Relaxed surfaces of CuPN2 (I-42d)

Miller indices refer to the conventional cell with roughly a = 4.5 Å, c = 7.7 Å. A slab's termination, or an adsorbate's site, needn't be the most stable one. Unless it was free, the lattice is the bulk crystal's, which may come from another functional.

A (102) slab (10 Cu, 20 N and 10 P atoms), relaxed in r2SCAN with the first 23 atoms held:
40
Lattice="4.4606 0 0 0 11.7793 0 0 0 20.4554" pbc="T T F"
Cu 3.459 0.086 5.585
N 3.209 1.893 5.589
P 0.057 6.012 5.933
N 3.68 4.563 5.955
N 2.941 10.208 6.035
N 3.363 7.145 6.339
Cu 4.303 8.91 6.264
P 3.916 3.048 6.352
Cu 1.923 1.17 7
N 1.112 5.94 7.338
Cu 2.254 4.22 7.433
N 0.679 2.795 7.471
P 2.234 7.142 7.504
N 1.452 8.613 7.51
P 2.233 10.105 7.463
N 1.115 11.278 7.766
N 3.345 10.158 8.733
N 3.721 1.039 8.978
P 0 2.511 8.978
Cu 0 5.456 8.978
N 2.97 6.929 8.978
Cu 0 8.401 8.978
P 0 11.346 8.978
N 3.322 3.723 9.149
N 1.14 2.575 10.146
N 1.452 5.249 10.436
P 2.239 3.762 10.455
P 2.234 6.721 10.451
Cu 2.255 9.638 10.524
N 0.68 11.064 10.485
N 1.11 7.92 10.618
Cu 1.927 0.904 10.943
N 3.361 6.716 11.617
P 3.918 10.811 11.604
Cu 4.31 4.955 11.675
N 2.965 3.643 11.871
P 0.057 7.847 12.025
N 3.682 9.297 12.002
Cu 3.472 1.991 12.349
N 3.211 0.188 12.368

A (102) slab with H added as an adsorbate (20 Cu, 1 H, 40 N and 20 P atoms), relaxed in r2SCAN with the first 46 atoms held:
81
Lattice="8.9213 0 0 0 11.7793 0 0 0 20.4554" pbc="T T F"
Cu 3.459 0.086 5.585
Cu 7.919 0.086 5.585
N 3.209 1.893 5.589
N 7.669 1.893 5.589
P 0.057 6.012 5.933
P 4.518 6.012 5.933
N 3.68 4.563 5.955
N 8.141 4.563 5.955
N 2.941 10.208 6.035
N 7.402 10.208 6.035
N 3.363 7.145 6.339
N 7.824 7.145 6.339
Cu 4.303 8.91 6.264
Cu 8.763 8.91 6.264
P 3.916 3.048 6.352
P 8.377 3.048 6.352
Cu 1.923 1.17 7
Cu 6.383 1.17 7
N 1.112 5.94 7.338
N 5.572 5.94 7.338
Cu 2.254 4.22 7.433
Cu 6.715 4.22 7.433
N 0.679 2.795 7.471
N 5.14 2.795 7.471
P 2.234 7.142 7.504
P 6.695 7.142 7.504
N 1.452 8.613 7.51
N 5.913 8.613 7.51
P 2.233 10.105 7.463
P 6.693 10.105 7.463
N 1.115 11.278 7.766
N 5.576 11.278 7.766
N 3.345 10.158 8.733
N 7.806 10.158 8.733
N 3.721 1.039 8.978
N 8.181 1.039 8.978
P 0 2.511 8.978
P 4.461 2.511 8.978
Cu 0 5.456 8.978
Cu 4.461 5.456 8.978
N 2.97 6.929 8.978
N 7.431 6.929 8.978
Cu 0 8.401 8.978
Cu 4.461 8.401 8.978
P 0 11.346 8.978
P 4.461 11.346 8.978
N 3.322 3.726 9.15
N 7.781 3.714 9.14
N 1.146 2.571 10.132
N 5.607 2.556 10.124
P 2.23 3.771 10.449
N 1.441 5.255 10.432
Cu 6.687 0.761 10.492
P 6.71 3.724 10.467
N 5.932 5.236 10.463
P 2.229 6.729 10.45
P 6.698 6.723 10.458
Cu 2.269 9.662 10.524
N 0.699 11.116 10.475
N 5.15 11.069 10.473
N 1.114 7.939 10.62
N 5.579 7.935 10.625
Cu 6.67 9.746 10.73
Cu 2.022 0.907 10.882
N 3.359 6.724 11.615
N 7.825 6.743 11.62
P 3.939 10.831 11.617
P 8.453 10.873 11.639
Cu 4.315 4.959 11.661
Cu 8.748 4.955 11.691
N 7.485 3.508 11.833
N 2.962 3.657 11.862
P 0.054 7.869 12.023
P 4.518 7.853 12.028
N 3.689 9.315 12.009
N 8.152 9.347 12.004
Cu 8.012 1.843 12.315
N 3.272 0.216 12.394
Cu 3.475 2.021 12.37
N 8.586 0.16 12.838
H 8.286 11.569 13.737

A (102) slab with H added as an adsorbate (20 Cu, 1 H, 40 N and 20 P atoms), relaxed in r2SCAN with the first 46 atoms held:
81
Lattice="8.9213 0 0 0 11.7793 0 0 0 20.4554" pbc="T T F"
Cu 3.459 0.086 5.585
Cu 7.919 0.086 5.585
N 3.209 1.893 5.589
N 7.669 1.893 5.589
P 0.057 6.012 5.933
P 4.518 6.012 5.933
N 3.68 4.563 5.955
N 8.141 4.563 5.955
N 2.941 10.208 6.035
N 7.402 10.208 6.035
N 3.363 7.145 6.339
N 7.824 7.145 6.339
Cu 4.303 8.91 6.264
Cu 8.763 8.91 6.264
P 3.916 3.048 6.352
P 8.377 3.048 6.352
Cu 1.923 1.17 7
Cu 6.383 1.17 7
N 1.112 5.94 7.338
N 5.572 5.94 7.338
Cu 2.254 4.22 7.433
Cu 6.715 4.22 7.433
N 0.679 2.795 7.471
N 5.14 2.795 7.471
P 2.234 7.142 7.504
P 6.695 7.142 7.504
N 1.452 8.613 7.51
N 5.913 8.613 7.51
P 2.233 10.105 7.463
P 6.693 10.105 7.463
N 1.115 11.278 7.766
N 5.576 11.278 7.766
N 3.345 10.158 8.733
N 7.806 10.158 8.733
N 3.721 1.039 8.978
N 8.181 1.039 8.978
P 0 2.511 8.978
P 4.461 2.511 8.978
Cu 0 5.456 8.978
Cu 4.461 5.456 8.978
N 2.97 6.929 8.978
N 7.431 6.929 8.978
Cu 0 8.401 8.978
Cu 4.461 8.401 8.978
P 0 11.346 8.978
P 4.461 11.346 8.978
N 3.321 3.726 9.148
N 7.784 3.719 9.142
N 1.144 2.573 10.133
N 5.609 2.562 10.128
P 6.704 3.736 10.45
P 2.233 3.764 10.449
N 1.443 5.257 10.437
P 6.68 6.731 10.443
Cu 6.687 0.759 10.504
N 5.93 5.243 10.464
P 2.25 6.718 10.457
Cu 2.28 9.708 10.514
N 0.698 11.1 10.469
N 5.155 11.071 10.474
N 5.568 7.93 10.624
N 1.147 7.946 10.656
Cu 6.687 9.757 10.655
Cu 1.956 0.908 10.944
N 3.362 6.724 11.63
N 7.825 6.766 11.608
P 3.95 10.835 11.618
Cu 4.318 4.955 11.665
Cu 8.763 4.963 11.66
P 8.438 10.954 11.671
N 7.502 3.56 11.819
P 8.895 7.954 11.832
N 2.966 3.654 11.861
P 4.527 7.862 12.038
N 3.691 9.319 12.004
N 8.179 9.386 11.97
N 3.257 0.212 12.386
Cu 7.838 1.897 12.418
Cu 3.485 2.014 12.354
N 8.276 0.216 12.794
H 0.597 7.665 13.053

A (102) slab (20 Cu, 40 N and 20 P atoms), relaxed in r2SCAN with the first 46 atoms held:
80
Lattice="8.9213 0 0 0 11.7793 0 0 0 20.4554" pbc="T T F"
Cu 3.459 0.086 5.585
Cu 7.919 0.086 5.585
N 3.209 1.893 5.589
N 7.669 1.893 5.589
P 0.057 6.012 5.933
P 4.518 6.012 5.933
N 3.68 4.563 5.955
N 8.141 4.563 5.955
N 2.941 10.208 6.035
N 7.402 10.208 6.035
N 3.363 7.145 6.339
N 7.824 7.145 6.339
Cu 4.303 8.91 6.264
Cu 8.763 8.91 6.264
P 3.916 3.048 6.352
P 8.377 3.048 6.352
Cu 1.923 1.17 7
Cu 6.383 1.17 7
N 1.112 5.94 7.338
N 5.572 5.94 7.338
Cu 2.254 4.22 7.433
Cu 6.715 4.22 7.433
N 0.679 2.795 7.471
N 5.14 2.795 7.471
P 2.234 7.142 7.504
P 6.695 7.142 7.504
N 1.452 8.613 7.51
N 5.913 8.613 7.51
P 2.233 10.105 7.463
P 6.693 10.105 7.463
N 1.115 11.278 7.766
N 5.576 11.278 7.766
N 3.345 10.158 8.733
N 7.806 10.158 8.733
N 3.721 1.039 8.978
N 8.181 1.039 8.978
P 0 2.511 8.978
P 4.461 2.511 8.978
Cu 0 5.456 8.978
Cu 4.461 5.456 8.978
N 2.97 6.929 8.978
N 7.431 6.929 8.978
Cu 0 8.401 8.978
Cu 4.461 8.401 8.978
P 0 11.346 8.978
P 4.461 11.346 8.978
N 3.319 3.726 9.148
N 7.783 3.719 9.14
N 1.139 2.571 10.137
N 5.606 2.569 10.131
P 6.702 3.743 10.444
P 2.229 3.765 10.449
N 1.437 5.252 10.434
Cu 6.667 0.77 10.498
N 5.927 5.244 10.456
P 2.228 6.725 10.451
P 6.697 6.731 10.457
Cu 2.257 9.659 10.513
N 0.697 11.09 10.469
N 5.151 11.069 10.473
N 1.112 7.934 10.611
N 5.569 7.927 10.617
Cu 6.688 9.732 10.619
Cu 1.918 0.91 10.972
N 3.354 6.723 11.617
N 7.82 6.755 11.623
P 3.939 10.828 11.608
Cu 4.312 4.96 11.664
Cu 8.75 4.989 11.686
P 8.439 10.902 11.671
N 7.508 3.566 11.813
N 2.963 3.652 11.861
N 8.146 9.356 11.947
P 0.038 7.906 12.005
P 4.513 7.858 12.016
N 3.681 9.312 11.988
Cu 3.475 2.007 12.347
N 3.235 0.204 12.37
Cu 7.805 1.909 12.431
N 8.249 0.222 12.737

A (102) slab (20 Cu, 40 N and 20 P atoms), relaxed in HSE06+D4 with the first 46 atoms held:
80
Lattice="8.9213 0 0 0 11.7793 0 0 0 20.4554" pbc="T T F"
Cu 3.459 0.086 5.585
Cu 7.919 0.086 5.585
N 3.209 1.893 5.589
N 7.669 1.893 5.589
P 0.057 6.012 5.933
P 4.518 6.012 5.933
N 3.68 4.563 5.955
N 8.141 4.563 5.955
N 2.941 10.208 6.035
N 7.402 10.208 6.035
N 3.363 7.145 6.339
N 7.824 7.145 6.339
Cu 4.303 8.91 6.264
Cu 8.763 8.91 6.264
P 3.916 3.048 6.352
P 8.377 3.048 6.352
Cu 1.923 1.17 7
Cu 6.383 1.17 7
N 1.112 5.94 7.338
N 5.572 5.94 7.338
Cu 2.254 4.22 7.433
Cu 6.715 4.22 7.433
N 0.679 2.795 7.471
N 5.14 2.795 7.471
P 2.234 7.142 7.504
P 6.695 7.142 7.504
N 1.452 8.613 7.51
N 5.913 8.613 7.51
P 2.233 10.105 7.463
P 6.693 10.105 7.463
N 1.115 11.278 7.766
N 5.576 11.278 7.766
N 3.345 10.158 8.733
N 7.806 10.158 8.733
N 3.721 1.039 8.978
N 8.181 1.039 8.978
P 0 2.511 8.978
P 4.461 2.511 8.978
Cu 0 5.456 8.978
Cu 4.461 5.456 8.978
N 2.97 6.929 8.978
N 7.431 6.929 8.978
Cu 0 8.401 8.978
Cu 4.461 8.401 8.978
P 0 11.346 8.978
P 4.461 11.346 8.978
N 3.324 3.701 9.139
N 7.784 3.701 9.139
N 1.143 2.574 10.126
N 5.604 2.574 10.126
P 2.242 3.754 10.418
P 6.703 3.754 10.418
N 1.469 5.232 10.43
N 5.929 5.232 10.43
P 2.238 6.693 10.425
P 6.699 6.693 10.425
Cu 2.259 9.61 10.438
Cu 6.719 9.61 10.438
N 0.696 11.057 10.457
N 5.156 11.057 10.457
N 1.125 7.894 10.613
N 5.585 7.894 10.613
Cu 2.026 0.899 10.797
Cu 6.486 0.899 10.797
N 3.361 6.716 11.602
N 7.821 6.716 11.602
P 3.981 10.796 11.585
P 8.442 10.796 11.585
Cu 4.305 4.944 11.684
Cu 8.765 4.944 11.684
N 2.965 3.621 11.833
N 7.426 3.621 11.833
P 0.056 7.838 11.943
P 4.517 7.838 11.943
N 3.728 9.295 11.972
N 8.188 9.295 11.972
N 3.233 0.164 12.288
N 7.693 0.164 12.288
Cu 3.486 1.981 12.334
Cu 7.946 1.981 12.334

A (102) slab with H added as an adsorbate (20 Cu, 1 H, 40 N and 20 P atoms), relaxed in HSE06+D4 with the first 46 atoms held:
81
Lattice="8.9213 0 0 0 11.7793 0 0 0 20.4554" pbc="T T F"
Cu 3.459 0.086 5.585
Cu 7.919 0.086 5.585
N 3.209 1.893 5.589
N 7.669 1.893 5.589
P 0.057 6.012 5.933
P 4.518 6.012 5.933
N 3.68 4.563 5.955
N 8.141 4.563 5.955
N 2.941 10.208 6.035
N 7.402 10.208 6.035
N 3.363 7.145 6.339
N 7.824 7.145 6.339
Cu 4.303 8.91 6.264
Cu 8.763 8.91 6.264
P 3.916 3.048 6.352
P 8.377 3.048 6.352
Cu 1.923 1.17 7
Cu 6.383 1.17 7
N 1.112 5.94 7.338
N 5.572 5.94 7.338
Cu 2.254 4.22 7.433
Cu 6.715 4.22 7.433
N 0.679 2.795 7.471
N 5.14 2.795 7.471
P 2.234 7.142 7.504
P 6.695 7.142 7.504
N 1.452 8.613 7.51
N 5.913 8.613 7.51
P 2.233 10.105 7.463
P 6.693 10.105 7.463
N 1.115 11.278 7.766
N 5.576 11.278 7.766
N 3.345 10.158 8.733
N 7.806 10.158 8.733
N 3.721 1.039 8.978
N 8.181 1.039 8.978
P 0 2.511 8.978
P 4.461 2.511 8.978
Cu 0 5.456 8.978
Cu 4.461 5.456 8.978
N 2.97 6.929 8.978
N 7.431 6.929 8.978
Cu 0 8.401 8.978
Cu 4.461 8.401 8.978
P 0 11.346 8.978
P 4.461 11.346 8.978
N 3.317 3.703 9.124
N 7.782 3.692 9.138
N 1.154 2.567 10.113
N 5.584 2.581 10.119
Cu 6.629 0.806 10.353
P 2.234 3.764 10.398
N 1.469 5.232 10.418
N 5.934 5.227 10.436
P 2.237 6.693 10.425
P 6.699 6.692 10.431
Cu 2.283 9.602 10.445
N 5.176 11.04 10.445
P 6.714 3.723 10.456
N 0.712 11.113 10.46
N 1.129 7.895 10.62
N 5.598 7.913 10.612
Cu 6.747 9.701 10.629
Cu 2.053 0.931 10.823
N 3.375 6.703 11.594
N 7.813 6.721 11.595
P 3.992 10.795 11.574
P 8.552 10.78 11.636
Cu 4.315 4.926 11.651
Cu 8.75 4.929 11.717
N 7.429 3.512 11.837
N 2.971 3.627 11.815
P 4.53 7.834 11.948
P 0.07 7.794 11.972
N 3.731 9.3 11.983
N 8.208 9.292 11.995
N 3.285 0.195 12.27
Cu 7.986 1.841 12.28
Cu 3.598 2.014 12.276
N 8.483 0.116 12.761
H 8.115 11.531 13.635

A (112) slab (10 Cu, 20 N and 10 P atoms), relaxed in r2SCAN with the first 8 atoms held:
40
Lattice="4.9739 0 0 0 6.3083 0 0 0 24.7102" pbc="T T F"
N 0.398 1.842 11.948
N 2.885 6.043 11.948
N 2.549 3.419 12.358
N 0.062 4.466 12.358
Cu 0.974 0 12.762
Cu 3.46 1.577 12.762
P 0.974 3.154 12.762
P 3.46 4.731 12.762
N 4.499 1.856 7.068
N 2.012 6.03 7.068
Cu 0.135 0.062 7.212
Cu 2.622 1.515 7.212
N 1.731 3.348 7.501
N 4.218 4.538 7.501
P 0.102 3.148 7.817
P 2.589 4.737 7.817
N 4.951 2.928 9.526
N 2.464 4.957 9.526
N 4.584 0.263 9.954
N 2.097 1.314 9.954
Cu 3.022 3.126 10.226
Cu 0.535 4.759 10.226
P 3.009 0.005 10.301
P 0.522 1.572 10.301
N 0.88 2.903 14.399
N 3.367 4.982 14.399
N 0.551 0.267 14.765
N 3.038 1.31 14.765
P 1.465 1.584 15.208
P 3.952 6.302 15.208
Cu 3.917 3.169 15.264
Cu 1.43 4.716 15.264
N 1.376 1.804 16.836
N 3.863 6.081 16.836
N 3.509 3.414 17.235
N 1.022 4.471 17.235
Cu 4.358 1.655 17.399
Cu 1.871 6.23 17.399
P 1.917 3.118 17.842
P 4.404 4.767 17.842

A (211) slab (12 Cu, 24 N and 12 P atoms), relaxed in r2SCAN with the first 19 atoms held:
48
Lattice="4.9739 0 0 -1.0266 7.9674 0 0 0 25.3221" pbc="T T F"
P 3.947 6.719 10.528
N 2.372 6.985 10.932
Cu 3.46 3.855 11.011
Cu 2.974 0.991 11.494
N 1.062 1.844 11.573
N 1.549 4.498 11.577
N -0.115 6.571 11.893
P 1.46 6.094 11.976
P 0.974 3.231 12.459
Cu 0.487 0.367 12.942
N 4.372 3.497 12.863
Cu 3.947 5.47 13.425
N 3.549 1.01 13.508
N 2.036 6.323 13.504
N 1.885 3.083 13.824
P 3.46 2.606 13.907
P 1.947 7.71 14.39
N 1.398 0.009 14.794
Cu 1.46 4.846 14.873
N -0.77 6.097 7.196
Cu 3.17 7.604 7.169
Cu 0.509 4.009 7.394
N 2.92 0.827 7.653
N 3.566 3.5 7.722
Cu 0.718 7.189 7.83
N 1.732 5.406 8.037
P 3.328 5.091 8.133
P 2.959 2.16 8.515
N 1.388 2.527 9
Cu 0.989 4.488 9.653
N 4.022 5.291 9.692
N -0.441 7.965 9.659
P 0.48 1.578 10.004
N 3.868 2.082 9.967
N 4.029 2.83 15.418
N -0.446 5.462 15.403
Cu 0.944 1.979 15.472
N 2.863 7.558 15.749
P -0.535 7.039 15.824
P 3.993 4.205 16.383
N 2.408 4.528 16.735
Cu 3.594 1.332 16.951
Cu 1.756 6.346 17.149
N 0.043 7.339 17.326
N 1.786 1.981 17.428
N -0.066 3.979 17.646
P 0.601 0.904 17.784
P 1.511 3.699 17.989

A (211) slab (12 Cu, 24 N and 12 P atoms), relaxed in r2SCAN with the first 19 atoms held:
48
Lattice="4.9739 0 0 -1.0266 7.9674 0 0 0 25.3221" pbc="T T F"
P 3.947 6.719 10.528
N 2.372 6.985 10.932
Cu 3.46 3.855 11.011
Cu 2.974 0.991 11.494
N 1.062 1.844 11.573
N 1.549 4.498 11.577
N -0.115 6.571 11.893
P 1.46 6.094 11.976
P 0.974 3.231 12.459
Cu 0.487 0.367 12.942
N 4.372 3.497 12.863
Cu 3.947 5.47 13.425
N 3.549 1.01 13.508
N 2.036 6.323 13.504
N 1.885 3.083 13.824
P 3.46 2.606 13.907
P 1.947 7.71 14.39
N 1.398 0.009 14.794
Cu 1.46 4.846 14.873
N -0.771 6.084 7.183
Cu 3.187 7.612 7.175
Cu 0.487 4.108 7.349
N 2.927 0.835 7.64
N 3.562 3.51 7.721
Cu 0.725 7.196 7.808
P 3.321 5.095 8.136
N 1.733 5.431 8.062
P 2.959 2.163 8.51
N 1.394 2.524 9.006
Cu 0.967 4.466 9.645
N 4.017 5.292 9.694
N -0.439 7.963 9.662
P 0.483 1.576 10
N 3.87 2.079 9.964
N 4.03 2.829 15.418
N -0.446 5.462 15.402
Cu 0.945 1.979 15.472
N 2.862 7.558 15.748
P -0.536 7.039 15.825
P 3.994 4.204 16.384
N 2.41 4.528 16.737
Cu 3.592 1.332 16.952
Cu 1.754 6.345 17.147
N 0.041 7.338 17.327
N 1.785 1.98 17.427
N -0.063 3.977 17.644
P 0.599 0.904 17.784
P 1.513 3.696 17.992

A (213) slab (14 Cu, 28 N and 14 P atoms), relaxed in r2SCAN with the first 22 atoms held:
56
Lattice="4.9739 0 0 2.0002 9.7717 0 0 0 25.0967" pbc="T T F"
Cu 2.974 8.554 10.548
Cu 3.46 0.31 10.942
N 2.549 2.195 11.01
P 0.974 1.837 11.335
N 5.036 3.208 11.271
N 2.885 4.838 11.267
P 3.46 3.364 11.729
N 5.372 6.879 11.793
Cu 5.947 4.891 12.123
Cu 3.46 6.418 12.516
N 2.549 8.303 12.584
N 0.885 1.175 12.842
N 5.036 9.317 12.845
P 5.947 7.946 12.91
P 3.46 9.473 13.303
N 3.372 3.216 13.368
Cu 3.947 1.228 13.697
Cu 1.46 2.755 14.091
N 5.523 4.64 14.159
N 3.036 5.654 14.42
N 5.859 7.283 14.416
P 3.947 4.283 14.484
N 4.317 8.132 7.131
Cu 4.583 6.376 7.577
Cu 2.552 7.896 7.865
N 6.487 9.562 7.9
N 2.017 0.847 8.168
N 4.747 2.415 8.169
P 4.909 9.217 8.152
Cu 2.841 2.634 8.367
Cu 0.812 3.882 8.54
N 2.557 4.508 8.509
P 0.4 0.995 8.568
N 4.617 5.802 9.455
P 3 5.44 9.713
N 2.091 6.871 9.66
N 4.891 8.533 9.754
P 5.485 7.04 10.14
N 0.383 0.729 10.265
P 1.459 5.808 14.893
N 3.336 9.314 14.932
Cu 3.931 7.354 15.332
N 3.497 0.993 15.65
Cu 6.398 8.908 15.753
N 1.014 1.997 16.035
N 3.853 3.634 15.996
P 1.932 0.639 16.071
N 1.375 5.599 16.518
Cu 1.893 3.657 16.608
P 4.366 2.12 16.654
Cu 4.394 5.199 17.084
P 4.479 8.2 17.428
N 3.533 6.888 17.536
N 3.838 9.642 17.493
N 6.046 8.018 17.595
P 1.853 6.541 17.879

A (215) slab (18 Cu, 36 N and 18 P atoms), relaxed in r2SCAN with the first 27 atoms held:
72
Lattice="8.0333 0 0 -1.8412 7.8195 0 0 0 24.8491" pbc="T T F"
Cu 6.159 2.756 10.47
N -0.789 7.195 10.725
P 7.699 0.265 10.774
N 2.915 2.572 11.129
N 0.959 5.18 11.132
P -0.636 5.593 11.079
N 2.406 7.423 11.331
Cu 0.904 3.101 11.384
Cu 2.444 0.609 11.688
N 3.529 5.047 11.943
P 2.143 5.937 11.993
N 7.233 0.425 12.347
N 5.277 3.033 12.35
P 3.682 3.445 12.297
N 6.724 5.276 12.549
Cu 5.222 0.954 12.602
Cu 4.921 6.282 12.906
N -0.186 2.9 13.161
P 6.461 3.79 13.211
P -0.033 1.298 13.515
N 1.562 0.886 13.568
N 1.677 6.098 13.565
N 3.008 3.129 13.767
Cu -0.334 6.626 13.82
Cu 1.206 4.134 14.124
N 4.132 0.753 14.379
P 2.745 1.643 14.429
N 4.48 5.824 7.125
P 3.374 7.028 7.197
P 4.43 4.133 7.367
N -0.082 1.163 7.494
Cu 5.936 7.094 7.499
N 6 3.667 7.563
Cu 6.086 1.593 7.667
N -0.553 5.952 7.71
P -0.866 4.511 8.34
N 0.515 3.631 8.363
Cu 0.321 7.422 8.459
P 0.641 2.023 8.616
N 2.455 6.862 8.644
N 2.238 1.595 8.727
Cu 1.774 5.029 8.781
N 3.673 3.931 8.94
N 4.799 1.52 9.478
P 3.387 2.41 9.527
P 3.116 7.734 9.88
N 6.627 4.667 9.957
N 4.678 7.31 9.977
N -0.045 1.764 10.167
Cu 4.654 5.216 10.169
N 4.065 6.533 14.719
P 2.465 6.99 14.745
N 5.992 4.03 14.762
N 7.337 1.006 14.983
Cu 4.052 4.34 15.266
N -1.366 6.507 15.534
P 5.213 7.352 15.671
N 0.364 4.424 15.926
P 6.792 4.888 15.942
N 2.211 1.853 15.99
Cu 0.108 2.476 16.034
N 1.786 6.693 16.196
Cu 0.029 7.687 16.353
P 3.252 2.789 16.877
N 2.871 4.373 16.964
P 1.398 5.302 17.031
N 4.778 7.4 17.202
N 6.315 4.736 17.459
Cu 5.233 0.698 17.588
Cu 4.569 5.51 17.601
Cu 5.513 3.198 17.943
N 4.052 2.05 18.014

A (215) slab (18 Cu, 36 N and 18 P atoms), relaxed in r2SCAN with the first 27 atoms held:
72
Lattice="8.0333 0 0 -1.8412 7.8195 0 0 0 24.8491" pbc="T T F"
Cu 6.159 2.756 10.47
N -0.789 7.195 10.725
P 7.699 0.265 10.774
N 2.915 2.572 11.129
N 0.959 5.18 11.132
P -0.636 5.593 11.079
N 2.406 7.423 11.331
Cu 0.904 3.101 11.384
Cu 2.444 0.609 11.688
N 3.529 5.047 11.943
P 2.143 5.937 11.993
N 7.233 0.425 12.347
N 5.277 3.033 12.35
P 3.682 3.445 12.297
N 6.724 5.276 12.549
Cu 5.222 0.954 12.602
Cu 4.921 6.282 12.906
N -0.186 2.9 13.161
P 6.461 3.79 13.211
P -0.033 1.298 13.515
N 1.562 0.886 13.568
N 1.677 6.098 13.565
N 3.008 3.129 13.767
Cu -0.334 6.626 13.82
Cu 1.206 4.134 14.124
N 4.132 0.753 14.379
P 2.745 1.643 14.429
N 4.415 5.772 7.096
P 3.298 6.966 7.172
P 4.416 4.096 7.367
N -0.055 1.142 7.502
Cu 5.798 7.094 7.487
N 5.997 3.653 7.559
Cu 6.127 1.615 7.652
N -0.635 5.977 7.69
P -0.88 4.534 8.326
N 0.503 3.644 8.363
Cu 0.23 7.461 8.429
P 0.642 2.038 8.62
N 2.235 1.608 8.731
N 2.436 6.846 8.657
N 3.685 3.917 8.948
Cu 1.805 4.994 8.871
N 4.8 1.511 9.478
P 3.395 2.4 9.532
P 3.111 7.725 9.871
N 6.626 4.67 9.957
N 4.679 7.309 9.973
N -0.046 1.766 10.168
Cu 4.654 5.222 10.159
N 4.064 6.534 14.718
P 2.465 6.99 14.746
N 5.992 4.029 14.762
N 7.336 1.005 14.98
Cu 4.056 4.341 15.27
N -1.369 6.506 15.535
P 5.212 7.353 15.67
N 0.36 4.421 15.929
P 6.788 4.885 15.949
N 2.213 1.851 15.99
Cu 0.109 2.471 16.032
N 1.787 6.69 16.194
Cu 0.032 7.681 16.35
P 3.25 2.785 16.882
N 2.87 4.369 16.962
P 1.397 5.3 17.03
N 4.768 7.405 17.197
N 6.301 4.732 17.46
Cu 5.236 0.705 17.605
Cu 4.56 5.523 17.603
N 4.041 2.047 18.027
Cu 5.501 3.199 17.959

A (314) slab (18 Cu, 36 N and 18 P atoms), relaxed in r2SCAN with the first 27 atoms held:
72
Lattice="4.9739 0 0 -0.9736 13.5266 0 0 0 24.0895" pbc="T T F"
Cu 2.487 1.471 10.195
P -0.487 8.234 10.195
N 1.575 3.335 10.482
N 1.425 11.717 10.668
P 0 2.942 10.764
Cu 2 9.705 10.764
N 4.062 4.311 10.86
N 1.912 5.93 11.046
P 2.487 4.413 11.333
Cu -0.487 11.176 11.333
N 3.575 13.04 11.62
N 4.399 7.896 11.806
Cu 0 5.884 11.901
P 2 12.647 11.901
N 2.062 0.49 11.997
N -0.088 2.109 12.183
P 0.487 0.592 12.47
Cu 2.487 7.355 12.47
N 1.575 9.219 12.757
N 2.398 4.075 12.943
Cu 2.974 2.062 13.039
P 0 8.826 13.039
N 4.062 10.195 13.134
N 1.912 11.814 13.32
Cu 0.487 3.533 13.607
P 2.487 10.297 13.607
N 4.549 5.398 13.894
N 3.562 1.304 7.211
N 3.361 9.541 7.323
N 1.066 2.348 7.471
N 3.84 3.914 7.648
Cu 3.812 7.769 7.554
Cu 1.942 4.163 7.817
P 2.148 1.243 7.872
P 4.433 2.474 7.934
Cu 1.577 9.227 7.983
Cu -0.099 5.34 8.111
N 1.603 5.992 8.229
N 0.533 10.944 8.216
P 3.93 10.538 8.436
N 3.03 11.914 8.58
N 0.778 13.498 8.763
P 1.478 11.978 9.01
N 3.63 7.1 9.382
Cu 3.853 13.477 9.543
N 4.419 1.971 9.571
P 2.018 6.722 9.574
N 1.102 8.136 9.704
N 3.917 9.764 9.975
N 0.363 0.257 14.071
P 2.973 5.005 14.176
Cu -0.022 11.785 14.239
N 2.07 6.393 14.269
N -0.073 7.996 14.459
P 0.491 6.464 14.845
Cu 2.453 13.279 14.84
N 2.519 1.604 14.959
Cu 2.979 7.932 15.215
N 2.394 9.882 15.2
P 0.951 1.217 15.336
N 0.043 2.582 15.47
N 2.816 4.179 15.619
Cu 0.45 9.413 15.767
P 3.382 2.601 16.09
Cu 0.889 4.257 16.239
N 0.47 6.215 16.419
N -0.428 11.056 16.361
P 0.516 12.375 16.413
N 0.852 0.274 16.65
N 2.084 12.17 16.55
Cu 3.755 5.503 16.702
P 2.864 10.667 16.659

A (323) slab (20 Cu, 40 N and 20 P atoms), relaxed in r2SCAN with the first 30 atoms held:
80
Lattice="8.0333 0 0 -2.444 8.5491 0 0 0 25.2341" pbc="T T F"
Cu 0.937 5.489 10.643
N -0.751 8.184 10.595
N 6.532 0.256 10.78
N 1.819 7.384 10.785
Cu 6.192 6.425 10.922
P 3.414 7.361 11.2
N 3.545 1.328 11.527
P 0.636 8.297 11.479
N 6.647 3.378 11.709
Cu 0.301 0.683 11.757
N 1.184 2.578 11.899
N 3.452 3.999 11.894
Cu 5.556 1.619 12.036
P 2.778 2.555 12.314
P 0 3.491 12.593
N 0.466 5.071 12.641
N 3.567 7.122 12.823
Cu 5.255 4.427 12.872
N 6.137 6.322 13.013
N 0.373 7.743 13.008
Cu 2.477 5.363 13.15
P -0.301 6.299 13.429
P 4.954 7.235 13.707
N 7.863 0.265 13.755
N 2.932 2.316 13.938
Cu 2.175 8.17 13.986
N 5.502 1.516 14.128
N -0.263 2.937 14.123
Cu 1.841 0.557 14.264
P 7.096 1.493 14.543
Cu 4.872 4.29 7.055
N 3.165 3.692 7.228
N 6.24 5.477 7.189
Cu 1.184 2.754 7.46
N 0.77 4.726 7.473
N 2.868 6.427 7.649
Cu 4.747 6.557 7.699
P 2.333 4.933 7.932
Cu 3.878 1.939 8.121
P -0.494 5.604 8.07
Cu 1.771 7.933 8.138
N -0.062 7.205 8.208
N 5.411 0.801 8.263
N 2.048 1.345 8.483
N 5.47 8.341 8.551
P -0.95 8.418 8.898
P 6.729 0.794 9.166
N 7.282 2.361 9.304
N 2.345 4.479 9.58
N 4.932 3.674 9.695
N -0.779 5.053 9.682
Cu 1.242 2.648 9.842
P 6.499 3.606 10.039
P 3.783 4.569 10.376
N 4.23 6.138 10.49
P 4.31 2.423 14.828
N 4.784 4.016 14.831
N -0.153 6.059 15.042
Cu 1.523 3.374 15.143
N 2.401 5.262 15.214
N 4.691 6.687 15.23
Cu -1.241 4.351 15.473
P 3.985 5.24 15.636
P 1.217 6.154 16.014
N 1.714 7.735 16.017
N 7.234 1.225 16.165
N 1.754 0.404 16.294
Cu 3.607 8.171 16.302
N 4.054 1.873 16.357
Cu -1.539 7.082 16.355
P 3.353 0.396 16.975
Cu 5.838 2.374 17.149
N 1.111 2.939 17.065
P 0.592 1.307 17.193
N 4.225 5.002 17.235
Cu 3.032 3.361 17.378
N 0.897 5.595 17.45
N 6.717 4.026 17.632
P 5.803 5.393 17.61
P 0.43 4.17 18.107
